Relaxed structures from a DFT study of the gas-phase oxidative addition Rh(C2H4)(acac) + SiH4 → RhH(C2H4)(SiH3)(acac); acac: acetylacetonate

They can include metastable forms and fragments. Learned potentials proposed many of the starting structures.

A free molecule (7 C, 15 H, 2 O, 1 Rh and 1 Si atoms, singlet), relaxed in ωB97X-D3(BJ):
26
pbc="F F F"
Rh -0.659 0.653 -0.733
C -1.329 2.655 -0.652
H -1.611 3.04 -1.636
H -0.526 3.196 -0.141
C -2.214 1.862 0.08
H -2.102 1.768 1.164
H -3.213 1.643 -0.309
C 2.085 -2.676 -0.915
H 2.563 -2.415 -1.871
H 2.837 -3.08 -0.225
H 1.33 -3.448 -1.128
C 1.389 -1.452 -0.367
O 0.517 -0.951 -1.149
C 1.742 -0.973 0.907
H 2.52 -1.517 1.442
C 1.191 0.151 1.547
C 1.703 0.548 2.912
H 0.865 0.533 3.626
H 2.075 1.583 2.867
H 2.502 -0.113 3.273
O 0.27 0.898 1.086
H -1.079 0.731 -2.248
Si -2.391 -0.432 -1.77
H -3.002 -1.159 -0.616
H -3.469 0.404 -2.369
H -1.994 -1.451 -2.777
